Relaxed crystal structures

Ti4B2N (P21/m), relaxed in r2SCAN:
{"group": "P2_1/m", "cell": {"a": 6.398, "b": 3.037, "c": 8.444, "beta": 102.03}, "sites": [["Ti", "2e", 0.0409, 0.25, 0.1421], ["Ti", "2e", 0.5405, 0.25, 0.1533], ["Ti", "2e", 0.3315, 0.75, 0.3784], ["Ti", "2e", 0.8712, 0.75, 0.3712], ["B", "2e", 0.2693, 0.75, 0.0593], ["B", "2e", 0.7632, 0.75, 0.0601], ["N", "2e", 0.1063, 0.25, 0.3875]]}

Ti4B2N (C2/m), relaxed in r2SCAN:
{"group": "C2/m", "cell": {"a": 11.418, "b": 3.027, "c": 4.702, "beta": 101.73}, "sites": [["Ti", "4i", 0.0763, 0.5, 0.2757], ["Ti", "4i", 0.1552, 0, 0.8284], ["B", "4i", 0.2381, 0, 0.4025], ["N", "2a", 0, 0, 0]]}

Ti4B2N (C2/m), relaxed in PBEsol:
{"group": "C2/m", "cell": {"a": 11.334, "b": 3.008, "c": 4.659, "beta": 101.61}, "sites": [["Ti", "4i", 0.0758, 0.5, 0.2776], ["Ti", "4i", 0.1558, 0, 0.8309], ["B", "4i", 0.238, 0, 0.401], ["N", "2a", 0, 0, 0]]}

Ti4B2N (Pmn21), relaxed in r2SCAN:
{"group": "Pmn2_1", "cell": {"a": 3.032, "b": 11.168, "c": 4.689}, "sites": [["Ti", "2a", 0, 0.0418, 0], ["Ti", "2a", 0, 0.7652, 0.7543], ["Ti", "2a", 0, 0.3072, 0.7584], ["Ti", "2a", 0, 0.4636, 0.2258], ["B", "2a", 0, 0.8531, 0.2145], ["B", "2a", 0, 0.1189, 0.5272], ["N", "2a", 0, 0.6129, 0.4931]]}

Ti4BeN2 (Cmcm), relaxed in r2SCAN:
{"group": "Cmcm", "cell": {"a": 3.036, "b": 10.117, "c": 10.555}, "sites": [["Ti", "4a", 0, 0, 0], ["Ti", "4c", 0, 0.4271, 0.25], ["Ti", "8f", 0, 0.2631, 0.6094], ["Be", "4c", 0, 0.1112, 0.25], ["N", "8f", 0, 0.3653, 0.0613]]}

Ti4BeB2 (P21/c), relaxed in r2SCAN:
{"group": "P2_1/c", "cell": {"a": 3.066, "b": 7.797, "c": 14.412, "beta": 90.69}, "sites": [["Ti", "4e", 0.2153, 0.1089, 0.3066], ["Ti", "4e", 0.2504, 0.525, 0.359], ["Ti", "4e", 0.2525, 0.1591, 0.6144], ["Ti", "4e", 0.256, 0.7494, 0.0486], ["Be", "4e", 0.2823, 0.6695, 0.7386], ["B", "4e", 0.2481, 0.0167, 0.4679], ["B", "4e", 0.2497, 0.0517, 0.0179]]}

Ti4B2N (R-3m), relaxed in r2SCAN:
{"group": "R-3m", "cell": {"a": 3.002, "c": 31.253}, "sites": [["Ti", "6c", 0, 0, 0.2959], ["Ti", "6c", 0, 0, 0.4491], ["B", "6c", 0, 0, 0.1665], ["N", "3a", 0, 0, 0]]}

Ti4B2N (P-3m1), relaxed in r2SCAN:
{"group": "P-3m1", "cell": {"a": 3.014, "c": 10.39}, "sites": [["Ti", "2d", "1/3", "2/3", 0.1078], ["Ti", "2c", 0, 0, 0.348], ["B", "2d", "1/3", "2/3", 0.5009], ["N", "1a", 0, 0, 0]]}

Ti4B2N (P21), relaxed in r2SCAN:
{"group": "P2_1", "cell": {"a": 6.028, "b": 4.668, "c": 11.252, "beta": 89.52}, "sites": [["Ti", "2a", 0.8771, -0.0021, 0.0401], ["Ti", "2a", 0.3721, 0, 0.0401], ["Ti", "2a", 0.8768, 0.7412, 0.77], ["Ti", "2a", 0.3768, 0.7545, 0.7688], ["Ti", "2a", 0.8694, 0.7555, 0.3086], ["Ti", "2a", 0.3672, 0.7376, 0.3095], ["Ti", "2a", 0.8783, 0.264, 0.4604], ["Ti", "2a", 0.3779, 0.2306, 0.4606], ["B", "2a", 0.8772, 0.2143, 0.8516], ["B", "2a", 0.3776, 0.2232, 0.8529], ["B", "2a", 0.8718, 0.5259, 0.1202], ["B", "2a", 0.3749, 0.5243, 0.12], ["N", "2a", 0.8773, 0.5004, 0.6139], ["N", "2a", 0.3769, 0.9926, 0.6135]]}

Ti4B2N (Pmn21), relaxed in r2SCAN:
{"group": "Pmn2_1", "cell": {"a": 3.035, "b": 22.33, "c": 4.68}, "sites": [["Ti", "2a", 0, 0.0199, 0], ["Ti", "2a", 0, 0.8845, 0.7508], ["Ti", "2a", 0, 0.1563, 0.7457], ["Ti", "2a", 0, 0.7466, 0.9929], ["Ti", "2a", 0, 0.2892, 0.9891], ["Ti", "2a", 0, 0.3687, 0.5239], ["Ti", "2a", 0, 0.5972, 0.523], ["Ti", "2a", 0, 0.5164, -0.0196], ["B", "2a", 0, 0.0598, 0.5298], ["B", "2a", 0, 0.9239, 0.2214], ["B", "2a", 0, 0.1954, 0.2201], ["B", "2a", 0, 0.7907, 0.5312], ["N", "2a", 0, 0.6707, 0.2537], ["N", "2a", 0, 0.4429, 0.2529]]}
